Relaxed crystal structures

Ge3Sb2O9 (P63/m), relaxed in r2SCAN+rVV10:
{"group": "P6_3/m", "cell": {"a": 7.061, "c": 9.54}, "sites": [["Ge", "6h", 0.0815, 0.29, 0.25], ["Sb", "4f", "1/3", "2/3", 0.5184], ["O", "6h", 0.2649, 0.1917, 0.25], ["O", "12i", 0.0976, 0.433, 0.0985]]}

AsO2 (Pnma), relaxed in r2SCAN+rVV10:
{"group": "Pnma", "cell": {"a": 8.458, "b": 5.242, "c": 7.251}, "sites": [["As", "4c", 0.0722, 0.25, 0.1731], ["As", "4c", 0.2665, 0.25, 0.8044], ["O", "4c", 0.2495, 0.25, 0.0555], ["O", "4c", 0.4069, 0.25, 0.4434], ["O", "8d", 0.0846, 0.5045, 0.321]]}

AsO2 (Pnma), relaxed in r2SCAN+rVV10:
{"group": "Pnma", "cell": {"a": 10.709, "b": 6.759, "c": 4.631}, "sites": [["As", "4c", 0.8571, 0.25, 0.7225], ["As", "4c", 0.0581, 0.25, 0.2132], ["O", "4c", 0.9083, 0.25, 0.3508], ["O", "4c", 0.0184, 0.25, 0.85], ["O", "8d", 0.1437, 0.0511, 0.2827]]}

As2O3 (P21/c), relaxed in r2SCAN+rVV10:
{"group": "P2_1/c", "cell": {"a": 4.525, "b": 12.844, "c": 6.68, "beta": 127.92}, "sites": [["As", "4e", 0.1551, 0.1481, 0.1493], ["As", "4e", 0.2852, 0.099, 0.7413], ["O", "4e", -0.0006, 0.5997, 0.6564], ["O", "4e", 0.1408, 0.2176, 0.5678], ["O", "4e", 0.3129, 0.6399, 0.4491]]}

Al2Si4O11 (P-1), relaxed in r2SCAN+rVV10:
{"group": "P-1", "cell": {"a": 5.182, "b": 5.189, "c": 9.364, "alpha": 85.86, "beta": 79.27, "gamma": 61.36}, "sites": [["Al", "2i", 0.1879, 0.1873, -0.0002], ["Si", "2i", 0.2324, 0.5103, 0.7021], ["Si", "2i", 0.4129, 0.137, 0.2993], ["O", "1a", 0, 0, 0], ["O", "2i", 0.0613, 0.2812, 0.3687], ["O", "2i", 0.1163, 0.4895, 0.8749], ["O", "2i", 0.3998, 0.1813, 0.6319], ["O", "2i", 0.461, 0.6432, 0.6755], ["O", "2i", 0.449, 0.0757, 0.1259]]}
